Relaxed surfaces of Ga3MnNb11WO36 (P1)

Miller indices refer to the conventional cell with roughly a = 8.5 Å, b = 10.1 Å, c = 7.4 Å, alpha = 89.5°, beta = 85.2°, gamma = 85.9°. A slab's termination, or an adsorbate's site, needn't be the most stable one. Unless it was free, the lattice is the bulk crystal's, which may come from another functional.

A (001) slab (6 Ga, 2 Mn, 22 Nb, 72 O and 2 W atoms, net moment 8.3 μB), relaxed in r2SCAN with the first 45 atoms held:
104
Lattice="8.4494 0 0 0.4627 10.0886 0 0 0 29.933" pbc="T T F"
Ga 1.07 5.019 11.656
O 7.301 0.988 12.462
O 4.443 1.794 12.46
O 7.566 5.99 12.539
O 4.747 6.802 12.512
O 1.476 1.647 12.622
O 1.706 6.542 12.632
Nb 5.304 0.056 12.806
Nb 5.645 5.058 12.775
Nb 3.008 2.741 13.136
Nb 3.242 7.685 13.117
Nb 8.113 2.412 13.269
Nb 8.299 7.561 13.267
O 3.984 4.403 13.38
O 4.142 9.403 13.384
O 1.094 4.07 13.519
O 6.705 3.592 13.576
O 6.867 8.633 13.592
O 1.326 9.009 13.586
O 5.735 0.872 14.773
O 5.932 5.863 14.849
O 3.089 2.256 14.903
O 3.256 7.22 14.907
O 0.156 1.672 15.009
O 0.358 6.794 15.04
Ga 0.779 5.012 15.096
Ga 1.029 9.952 15.16
O 7.698 4.327 16.09
O 7.964 9.297 16.114
O 5.079 8.892 16.222
O 4.887 3.822 16.303
O 1.692 3.917 16.261
O 1.955 8.931 16.417
Nb 5.848 0.364 16.495
W 5.957 5.308 16.518
Nb 3.291 2.82 16.84
Nb 3.653 7.941 16.776
Nb 8.566 2.792 17.098
Nb 8.736 7.667 17.13
O 4.272 1.297 17.226
O 7.029 1.782 17.21
O 4.522 6.276 17.194
O 7.139 6.746 17.196
O 1.595 1.596 17.316
O 1.575 6.319 17.464
O 5.35 0.798 7.214
O 5.684 5.786 7.246
O 4.258 3.889 8.619
O 4.316 8.931 8.626
O 1.27 2.939 8.677
O 1.46 8.039 8.658
Nb 5.36 0.179 8.795
O 7.063 4.029 8.829
W 5.653 5.241 8.843
O 7.291 8.988 8.783
Nb 2.961 2.944 9.517
O 4.008 6.268 9.509
Nb 3.144 7.885 9.504
O 3.707 1.328 9.617
O 6.545 1.565 9.627
O 6.687 6.583 9.645
Nb 8.068 2.556 9.688
Nb 8.294 7.627 9.669
O 0.659 0.919 10.243
O 0.813 6.008 10.15
O 5.557 4.56 11.084
O 5.774 9.606 11.139
O 2.541 3.743 11.228
O 2.808 8.604 11.231
O 8.29 3.413 11.365
O 8.514 8.456 11.386
Mn 1.275 10.074 11.725
O 6.27 4.478 18.451
O 6.485 9.542 18.48
O 3.45 8.525 18.644
Mn 1.6 0.01 18.67
O 3.188 3.726 18.653
O 0.473 3.723 18.807
Ga 1.865 5.055 18.784
O 0.608 8.525 18.813
O 4.962 1.721 19.9
O 5.17 6.689 19.874
O 7.636 1.381 19.963
O 1.971 1.586 20.043
O 2.151 6.429 20.035
Nb 6.084 0.163 20.089
Nb 6.283 5.146 20.101
O 7.766 6.405 20.081
Nb 3.906 7.872 20.569
Nb 3.647 2.808 20.662
Nb 0.252 2.692 20.819
Nb 0.432 7.751 20.795
O 4.996 9.317 20.987
O 4.742 4.273 21.054
O 2.166 9.041 21.095
O 1.941 3.98 21.25
O 7.425 3.964 21.238
O 7.67 9.072 21.242
Ga 2.016 0.635 21.744
Ga 2.247 5.701 21.808
O 3.656 6.834 22.123
O 3.447 1.722 22.177
O 0.579 1.661 22.325
O 0.835 6.778 22.329

A (001) slab (6 Ga, 2 Mn, 22 Nb, 72 O and 2 W atoms, net moment 10.7 μB), relaxed in r2SCAN with the first 45 atoms held:
104
Lattice="8.4494 0 0 0.4627 10.0886 0 0 0 30.159" pbc="T T F"
O 6.992 4.225 12.436
O 7.257 9.196 12.46
O 4.18 3.721 12.649
O 0.986 3.815 12.607
O 4.372 8.79 12.568
Nb 5.141 0.263 12.841
O 1.249 8.83 12.763
W 5.251 5.207 12.865
Nb 2.946 7.839 13.122
Nb 2.584 2.718 13.186
Nb 7.86 2.691 13.444
O 3.816 6.174 13.54
O 6.432 6.645 13.542
Nb 8.03 7.565 13.476
O 3.566 1.196 13.572
O 6.323 1.68 13.556
O 0.889 1.495 13.662
O 0.869 6.217 13.81
O 5.596 4.51 14.773
O 5.801 9.58 14.827
O 2.444 3.724 14.869
O 2.782 8.52 14.897
O 8.198 3.536 15.093
O 8.363 8.412 15.117
Mn 1.372 10.052 15.227
Ga 1.07 5.019 15.386
O 7.301 0.988 16.192
O 4.443 1.794 16.19
O 4.747 6.802 16.241
O 7.566 5.99 16.269
O 1.476 1.647 16.352
O 1.706 6.542 16.361
Nb 5.304 0.056 16.536
Nb 5.645 5.058 16.505
Nb 3.242 7.685 16.846
Nb 3.008 2.741 16.866
Nb 8.113 2.412 16.998
Nb 8.299 7.561 16.996
O 3.984 4.403 17.109
O 4.142 9.403 17.114
O 1.094 4.07 17.249
O 6.705 3.592 17.306
O 6.867 8.633 17.321
O 1.326 9.009 17.315
O 5.735 0.872 18.503
O 5.031 4.625 7.114
O 5.173 9.644 7.154
O 0.799 2.01 8.608
O 1.038 7.108 8.584
O 6.516 1.183 8.739
O 3.67 1.737 8.716
Nb 5.061 5.109 8.733
O 3.941 6.775 8.744
Nb 4.795 0.086 8.758
O 6.771 6.202 8.836
Nb 7.625 2.396 9.541
Nb 2.37 2.75 9.525
O 6.293 3.717 9.55
O 3.341 4.313 9.456
Nb 7.875 7.49 9.543
Nb 2.618 7.769 9.543
O 6.563 8.793 9.503
O 3.582 9.339 9.53
O 0.52 3.998 9.971
O 0.797 9.02 10.068
O 5.044 0.792 11.186
O 5.22 5.791 11.248
O 7.925 1.639 11.348
O 2.44 2.16 11.304
O 2.6 7.108 11.302
Ga 8.507 4.92 11.425
O 8.144 6.721 11.377
Ga 8.758 9.921 11.523
O 5.948 6 18.586
O 3.115 2.301 18.725
O 3.292 7.306 18.72
O 0.171 1.665 18.822
Ga 0.822 5.022 18.766
O 0.353 6.78 18.834
Ga 1.086 9.943 18.853
O 7.711 4.218 19.755
O 7.962 9.236 19.81
O 1.801 4.101 20.04
Nb 5.867 0.273 20.144
O 5.114 3.777 20.192
W 6.101 5.338 20.159
O 5.265 8.8 20.169
O 1.983 9.029 20.194
Nb 3.485 2.726 20.588
Nb 3.695 7.801 20.626
Nb 8.517 2.696 20.826
Nb 8.724 7.747 20.921
O 4.445 1.229 21.123
O 4.703 6.213 21.06
O 7.145 1.526 21.181
O 1.67 1.682 21.175
O 7.32 6.479 21.151
O 1.852 6.609 21.323
Ga 1.818 4.856 21.799
O 3.238 3.79 22.144
Mn 2.034 9.98 22.113
O 3.477 8.672 22.219
O 0.296 3.873 22.26
O 8.823 8.765 22.389

A (110) slab (6 Ga, 2 Mn, 22 Nb, 72 O and 2 W atoms, net moment 10 μB), relaxed in r2SCAN with the first 42 atoms held:
104
Lattice="7.4178 0 0 0.6224 12.8522 0 0 0 28.0858" pbc="T T F"
Ga 0.864 1.041 11.722
O 0.853 4.64 11.838
O 3.265 6.011 11.975
Ga 4.885 1.38 12.239
Nb 2.808 4.228 12.182
Nb 6.512 4.294 12.221
O 4.659 8.382 12.201
O 7.231 9.664 12.241
Nb 6.365 7.835 12.382
O 1.414 12.236 12.499
O 4.484 3.27 12.555
Nb 2.675 7.751 12.69
Nb 7.029 11.405 12.724
O 5.963 5.956 12.813
Nb 3.5 11.405 12.81
O 3.315 0.391 12.955
O 0.958 7.366 13.06
O 2.437 9.697 13.299
O 5.176 10.866 13.457
O 5.938 0.528 13.597
O 6.87 3.579 13.992
O 2.44 4.451 14.094
O 3.519 7.331 14.431
O 6.226 8.352 14.548
O 7.507 11.163 14.747
O 0.942 0.843 15.038
Ga 1.641 10.162 14.967
O 2.966 11.475 14.955
O 3.325 2.255 15.253
Nb 6.582 0.554 15.464
O 4.7 4.601 15.512
Nb 2.849 0.431 15.638
O 7.314 5.884 15.599
Mn 5.447 10.472 15.601
Nb 6.435 4.118 15.745
W 2.776 3.933 15.832
O 1.476 8.496 15.778
O 5.232 12.561 15.783
Nb 7.125 7.694 15.996
O 6.111 2.206 16.144
O 1.12 3.562 16.294
Nb 3.567 7.491 16.266
O 6.619 11.673 6.522
O 2.846 2.161 7.879
O 5.295 3.447 8.15
O 0.951 8.245 8.181
Nb 6.64 11.715 8.204
O 6.887 6.025 8.306
O 4.423 12.138 8.444
O 1.236 11.491 8.535
O 6.344 0.745 8.635
O 2.378 5.988 8.62
O 4.591 7.396 8.606
O 3.212 9.793 8.63
O 6.246 9.792 8.678
Ga 0.859 4.993 8.833
Nb 6.482 7.9 8.768
Nb 2.62 7.919 8.942
Mn 4.495 5.153 9.013
O 0.629 3.223 9.153
W 2.947 11.516 9.203
Nb 6.143 2.468 9.366
Nb 2.677 2.231 9.579
O 1.749 0.459 10.038
O 3.06 4.073 10.153
O 4.437 1.73 10.311
O 5.844 4.343 10.445
O 6.805 7.563 10.547
O 2.34 8.152 10.706
O 3.382 11.03 10.936
O 6.207 12.256 11.352
O 6.717 2.051 11.475
O 2.063 2.395 11.831
O 3.949 9.284 16.279
O 2.526 5.736 16.723
O 5.248 6.95 17.048
O 6.677 9.484 17.016
O 7.539 12.682 17.289
O 2.478 0.337 17.469
O 3.471 3.326 17.634
O 6.293 4.317 17.742
O 7.706 7.326 18.092
O 2.982 7.798 18.308
Ga 1.803 6.246 18.476
Nb 6.965 9.269 18.869
Ga 5.026 6.633 18.973
Nb 6.631 0.136 19.077
Nb 2.8 0.123 19.337
O 1.26 4.509 19.336
O 6.677 11.013 19.334
O 4.661 0.384 19.434
O 6.917 2.009 19.36
Nb 3.235 3.601 19.413
Nb 6.748 3.989 19.424
O 3.481 5.603 19.362
O 5.316 8.442 19.472
O 1.27 9.332 19.657
O 3.644 11.099 19.662
Nb 3.184 9.207 19.755
O 1.49 12.608 19.842
O 2.495 1.915 20.028
O 6.224 5.691 20.013
O 4.89 3.434 20.151
O 3.286 8.574 21.33

A (100) slab (6 Ga, 2 Mn, 22 Nb, 72 O and 2 W atoms, net moment 8 μB), relaxed in r2SCAN with the first 52 atoms held:
104
Lattice="7.4178 0 0 -0.1821 10.0975 0 0 0 31.5815" pbc="T T F"
O 6.426 1.411 12.336
O 2.597 3.348 12.352
O 6.327 6.453 12.407
O 2.532 8.312 12.469
O 1.515 5.72 13.124
O 1.633 0.744 13.159
O 5.239 9.007 13.224
O 5.41 4.001 13.252
Nb 6.225 2.413 13.841
Nb 2.695 2.357 13.905
Nb 6.139 7.563 13.89
O 4.371 1.526 14.043
Nb 2.581 7.233 13.961
O 4.265 6.403 14.103
O 0.61 3.188 14.214
O 0.49 8.313 14.249
Ga 0.836 0.005 14.725
Ga 0.682 4.95 14.708
O 6.703 0.907 15.213
O 3.132 3.652 15.217
O 6.547 5.849 15.213
Ga 4.703 4.868 15.322
Mn 4.46 9.923 15.408
O 2.922 8.366 15.466
O 2.162 1.007 15.574
O 1.913 6.025 15.556
O 5.756 3.336 15.793
O 5.658 8.236 15.789
O 4.302 6.092 16.797
O 4.428 1.287 16.911
O 0.76 2.633 17.088
Nb 2.626 7.061 17.141
O 0.671 7.598 17.149
Nb 6.4 2.136 17.222
Nb 6.33 7.085 17.213
Nb 2.667 1.928 17.274
O 6.776 0.385 18.014
O 6.688 5.386 18.086
O 3.083 8.545 18.15
O 3.143 3.561 18.175
O 2.264 0.905 18.701
O 2.258 5.979 18.733
O 5.78 7.956 18.748
O 5.929 2.941 18.817
W 2.594 4.452 19.71
Nb 6.183 9.66 19.651
O 0.937 3.868 19.817
Nb 6.253 4.648 19.765
Nb 2.493 9.394 19.828
O 4.659 0.094 19.872
O 4.518 5.166 19.904
O 0.776 8.861 19.856
O 5.555 4.507 7.751
O 0.014 7.362 7.936
O 3.73 2.239 8.053
O 0.198 2.601 8.105
O 3.613 6.998 8.098
Nb 5.558 2.929 8.538
Nb 5.58 7.084 8.618
Nb 1.943 2.424 8.83
Nb 1.817 7.378 8.764
O 2.066 8.97 9.549
O 6.009 1.052 9.584
O 2.25 4.012 9.64
O 5.373 8.512 9.676
O 5.993 5.94 9.895
O 1.496 6.377 10.223
O 1.707 1.351 10.271
O 5.243 3.512 10.263
Nb 5.761 0.036 11.021
O 3.941 0.241 11.278
O 0.03 9.305 11.338
O 0.091 4.258 11.412
W 1.753 4.799 11.38
O 3.684 5.557 11.461
Nb 1.795 9.822 11.465
Nb 5.399 4.996 11.551
O 7.306 1.136 20.56
O 3.171 7.922 20.831
O 3.278 3.037 20.869
O 6.976 6.055 20.888
O 2.29 5.465 21.428
O 2.509 0.466 21.527
O 6.076 8.716 21.523
O 6.196 3.532 21.65
Nb 7.165 1.89 22.154
Nb 6.889 7.281 22.419
O 4.925 6.304 22.524
O 5.249 1.247 22.636
Nb 3.44 2.123 22.585
Nb 3.203 7.093 22.573
O 1.297 2.951 22.747
O 1.215 8.024 22.747
Ga 5.514 4.638 23.006
Ga 1.411 4.781 22.967
Ga 1.779 9.77 23.156
O 0.068 0.396 23.352
O 3.647 8.78 23.418
Mn 5.453 9.59 23.374
O 4.155 3.58 23.548
O 7.148 5.399 23.492
O 2.496 5.938 23.882
O 2.749 1.114 23.999
O 6.175 8.07 24.011
